Relaxed structures from a DFT study of a free-standing (110) film of 8 cation layers cut from cubic (fluorite, Fm-3m) CeO2; with 1 × (O replaced by 2 Cl) on each face per 42 Å² cell

They can include metastable forms, forms that only their symmetry keeps from distorting, and reference structures, such as a clean host or a free molecule. Many lattices were held, and may come from another functional. Learned potentials proposed many of the starting structures, and made any amorphous part.

A film (16 Ce, 4 Cl and 30 O atoms), relaxed in r2SCAN+rVV10:
50
Lattice="5.4268 0 0 0 7.6747 0 0 0 32.5" pbc="T T F"
Cl 4.78 3.691 7.01
Cl 1.738 5.849 8.692
Ce 5.295 3.729 9.523
O 1.146 1.887 9.634
O 3.983 1.856 9.602
Ce 5.299 0.107 9.651
O 4.409 5.786 9.859
Ce 2.634 1.925 11.388
O 1.307 3.958 11.362
O 1.279 7.554 11.387
O 3.993 0.06 11.54
O 3.997 3.771 11.488
Ce 2.773 5.742 11.477
O 1.339 1.916 13.306
Ce 5.416 0.001 13.39
O 4.073 1.93 13.429
Ce 5.42 3.831 13.363
O 4.089 5.74 13.357
O 1.383 5.756 13.4
O 1.352 0.02 15.295
Ce 2.721 1.924 15.281
O 1.348 3.813 15.274
O 4.064 3.856 15.306
Ce 2.707 5.747 15.295
O 4.067 7.652 15.282
Ce 0.004 0.005 17.206
O 1.363 1.94 17.226
O 4.074 1.896 17.194
Ce 5.416 3.829 17.219
O 1.359 5.732 17.205
O 4.071 5.776 17.218
O 4.049 0.013 19.143
Ce 2.718 1.922 19.138
O 4.065 3.822 19.072
Ce 2.722 5.752 19.11
O 1.327 7.672 19.1
O 1.372 3.837 19.195
Ce 5.364 0.01 21.023
O 4.141 1.982 21.012
O 4.145 5.692 20.961
O 1.404 1.795 21.139
Ce 0.077 3.827 21.112
O 1.432 5.873 21.114
O 3.728 7.641 22.641
Ce 2.838 5.645 22.849
O 1.564 3.866 22.866
O 4.154 3.897 22.898
Ce 2.843 2.024 22.977
Cl 0.973 7.579 23.808
Cl 3.36 2.059 25.49
